Relaxed surfaces of SrBeF4 (P21/c)

Miller indices refer to the conventional cell with roughly a = 6.5 Å, b = 7.1 Å, c = 8.3 Å, beta = 126.8°. A slab's termination, or an adsorbate's site, needn't be the most stable one. Unless it was free, the lattice is the bulk crystal's, which may come from another functional.

A (010) slab (8 Be, 32 F and 8 Sr atoms), relaxed in r2SCAN:
48
Lattice="6.4929 0 0 1.5441 6.6224 0 0 0 29.4172" pbc="T T F"
F 4.564 1.921 7.77
F 2.446 3.309 8.49
Be 3.418 2.114 8.756
F 2.467 0.886 8.928
Sr 6.707 2.055 8.879
F 1.593 6.209 9.079
F 6.187 4.402 9.224
Sr 3.804 5.164 9.979
Be 7.075 5.447 9.975
F 4.132 2.549 10.099
F 6.033 6.396 10.582
F 1.487 4.777 11.061
F 6.604 1.792 11.271
F 1.985 0.164 11.852
Sr 4.316 1.486 12.342
F 4.195 4.153 12.302
Be 1.085 1.303 12.37
F 2.035 2.418 12.819
F 5.979 5.795 13.274
F 0.185 0.748 13.519
Be 5.047 4.608 13.532
Sr 1.753 4.761 13.552
F 6.008 3.424 13.869
F 4.005 4.925 14.626
F 4.032 1.698 14.791
F 2.029 3.199 15.548
Sr 6.284 1.861 15.865
Be 2.99 2.015 15.886
F 7.852 5.874 15.898
F 2.058 0.827 16.144
F 6.002 4.205 16.598
Be 6.952 5.319 17.047
F 3.842 2.469 17.115
Sr 3.721 5.137 17.076
F 6.052 6.459 17.565
F 1.433 4.83 18.146
F 6.55 1.845 18.356
F 2.004 0.226 18.835
F 3.905 4.073 19.318
Be 0.962 1.175 19.442
Sr 4.233 1.459 19.438
F 1.85 2.221 20.193
F 6.444 0.413 20.338
Sr 1.33 4.567 20.538
F 5.57 5.737 20.489
Be 4.619 4.508 20.661
F 5.591 3.313 20.927
F 3.473 4.701 21.647

A (011) slab (12 Be, 48 F and 12 Sr atoms), relaxed in r2SCAN:
72
Lattice="6.4929 0 0 1.5441 9.6843 0 0 0 30.7609" pbc="T T F"
F 4.357 2.192 7.688
F 6.423 3.672 8.437
Be 5.401 2.541 8.744
Sr 2.215 2.393 8.816
F 6.36 1.346 9.142
F 4.069 6.068 9.288
F 2.48 0.045 9.547
F 2.05 4.594 9.768
F 4.514 3.031 9.957
F 6.053 8.114 10.063
Sr 6.225 5.579 10.209
Be 2.995 5.708 10.284
F 1.984 6.849 10.626
Be 5 9.123 10.606
Sr 1.732 9.284 10.852
F 1.913 2.142 11.205
F 4.35 0.532 11.271
F 3.731 5.245 11.609
F 4.029 8.506 11.667
F 6.464 3.718 11.855
Be 0.966 2.643 12.328
Sr 4.187 2.764 12.382
F 6.118 6.526 12.505
F 6.586 1.399 12.726
F 1.419 8.273 13.159
F 1.918 3.129 13.425
Sr 3.831 6.927 13.538
Be 7.025 7.063 13.619
F 1.541 6.013 14.13
F 3.988 1.1 14.213
F 4.175 4.51 14.331
F 3.611 9.14 14.64
F 6.056 7.586 14.714
F 6.029 2.931 14.954
Sr 6.263 0.428 15.072
Be 2.981 0.537 15.24
Be 5.056 3.992 15.521
Sr 1.774 4.101 15.689
F 2.008 1.598 15.807
F 3.525 6.627 16.047
F 5.97 5.072 16.121
F 3.862 0.018 16.43
F 4.049 3.429 16.548
F 1.547 8.2 16.63
Be 2.556 7.15 17.142
Sr 5.75 7.285 17.223
F 6.119 1.4 17.336
F 1.669 5.94 17.602
F 1.451 3.129 18.035
F 3.463 7.687 18.256
Sr 3.85 1.764 18.379
Be 0.578 1.886 18.432
F 1.573 0.811 18.906
F 5.552 5.706 19.094
F 5.85 8.968 19.152
F 3.687 3.996 19.49
F 6.124 2.386 19.556
Sr 1.356 4.929 19.909
F 7.598 7.364 20.134
Be 4.581 5.089 20.155
Be 6.586 8.504 20.477
Sr 3.356 8.634 20.552
F 3.528 6.099 20.698
F 3.523 1.498 20.803
F 7.532 9.619 20.993
F 5.557 4.483 21.214
F 5.512 8.145 21.473
F 1.677 3.183 21.619
Sr 5.822 2.136 21.945
Be 2.636 1.987 22.017
F 1.614 0.857 22.324
F 3.68 2.337 23.072

A (001) slab (8 Be, 32 F and 8 Sr atoms), relaxed in r2SCAN:
48
Lattice="6.4929 0 0 0 7.0661 0 0 0 28.3668" pbc="T T F"
F 4.67 1.034 7.752
F 2.527 2.423 8.431
F 4.557 5.01 8.42
Be 3.52 1.245 8.732
F 2.482 0.047 8.911
Sr 0.214 1.234 9.074
F 0.079 3.639 9.182
Sr 2.414 4.686 9.462
Be 5.542 4.751 9.517
F 6.462 5.973 9.904
F 4.318 1.523 10.073
F 4.698 4.42 10.803
F 2.044 2.884 11.135
F 0.188 1.236 11.613
F 2.085 5.642 11.701
Be 1.069 2.395 12.233
Sr 4.271 2.415 12.358
F 4.021 7.024 12.598
F 0.06 3.476 12.662
Sr 6.273 5.941 12.68
Be 2.982 5.927 12.921
F 1.988 1.918 13.362
F 3.82 4.694 13.397
F 1.994 6.264 14.065
F 6.043 0.802 14.302
F 4.217 2.372 14.97
F 6.05 5.148 15.005
Be 5.055 1.139 15.446
Sr 1.764 1.125 15.687
F 1.484 3.59 15.705
F 4.016 0.042 15.768
Sr 3.766 4.651 16.009
Be 0.475 4.671 16.133
F 5.952 1.424 16.665
F 1.356 5.83 16.754
F 5.993 4.182 17.231
F 3.339 2.647 17.564
F 3.719 5.543 18.294
F 1.575 1.093 18.462
Be 2.495 2.315 18.85
Sr 5.623 2.381 18.904
F 1.465 3.427 19.185
Sr 1.33 5.833 19.293
F 5.555 7.019 19.456
Be 4.517 5.821 19.635
F 3.48 2.056 19.947
F 5.51 4.643 19.936
F 3.367 6.032 20.615

A (021) slab (16 Be, 64 F and 16 Sr atoms), relaxed in r2SCAN:
96
Lattice="6.4929 0 0 3.0882 15.0118 0 0 0 28.1923" pbc="T T F"
F 5.588 13.6 7.826
F 5.935 6.308 8.4
F 8.006 7.951 8.644
F 1.741 1.28 8.654
F 6.146 2.872 8.718
F 5.739 10.443 8.73
F 7.825 12.585 8.809
Be 6.702 13.676 8.85
F 7.611 14.985 8.771
Sr 3.554 14.007 9.114
Be 6.981 6.97 9.295
Sr 3.795 6.869 9.405
Be 0.783 2.191 9.473
Sr 4.011 2.172 9.58
F 3.674 9.246 9.6
Sr 7.889 10.288 9.742
Be 4.677 10.416 9.795
F 3.753 11.668 9.863
F 1.462 5.996 10.064
F 5.894 13.693 10.226
F 1.77 3.105 10.257
F 6.083 7.781 10.305
F 6.524 1.156 10.421
F 4.074 4.664 10.69
F 5.4 10.32 11.193
F 7.691 11.849 11.619
F 2.999 13.727 11.582
F 3.877 1.327 11.801
F 3.528 7.26 11.756
F 5.88 3.364 11.883
F 8.1 8.979 11.86
Be 4.925 4.568 12.024
Sr 1.617 4.704 12.163
F 5.849 5.777 12.274
Sr 5.414 12.588 12.383
Be 8.611 12.758 12.435
Be 2.574 8.09 12.66
Sr 5.815 8.252 12.701
Sr 6.172 1.041 12.873
F 5.076 14.985 12.855
Be 2.889 1.199 12.988
F 1.918 2.397 13.094
F 3.899 4.39 13.166
F 3.136 11.925 13.243
F 7.647 13.649 13.285
F 1.661 7.067 13.42
F 3.525 8.888 13.562
F 5.78 10.525 13.938
F 3.801 1.161 14.254
F 6.056 2.798 14.63
F 1.427 4.618 14.772
F 5.022 13.049 14.907
F 3.04 14.772 14.95
F 5.682 7.296 15.026
F 7.663 9.289 15.098
Be 6.692 10.487 15.205
Sr 3.41 10.645 15.319
F 7.594 11.713 15.337
Sr 3.767 3.434 15.491
Be 7.008 3.596 15.533
Be 4.058 13.939 15.758
Sr 7.255 14.109 15.81
F 3.732 5.909 15.918
Sr 1.471 6.982 16.029
Be 4.656 7.118 16.168
F 1.481 2.706 16.333
F 3.701 8.322 16.31
F 6.053 4.426 16.437
F 5.704 10.359 16.392
F 3.177 12.971 16.61
F 4.978 14.848 16.573
F 4.181 1.366 17
F 5.507 7.022 17.502
F 3.058 10.53 17.771
F 3.498 3.904 17.887
F 7.812 8.581 17.935
F 6.775 13.005 17.967
F 1.626 5.69 18.129
F 5.828 0.018 18.33
Be 4.904 1.27 18.398
Sr 1.692 1.397 18.451
F 5.907 2.44 18.592
Sr 5.57 9.514 18.612
Be 2.305 9.495 18.719
Sr 5.787 4.817 18.788
Be 2.6 4.715 18.898
Sr 2.622 12.69 19.079
Be 5.967 13.022 19.343
F 5.059 11.712 19.422
F 4.845 14.113 19.383
F 3.842 1.243 19.462
F 1.575 3.735 19.548
F 3.435 8.814 19.475
F 7.84 10.406 19.538
F 3.646 5.378 19.792
F 7.082 13.097 20.367
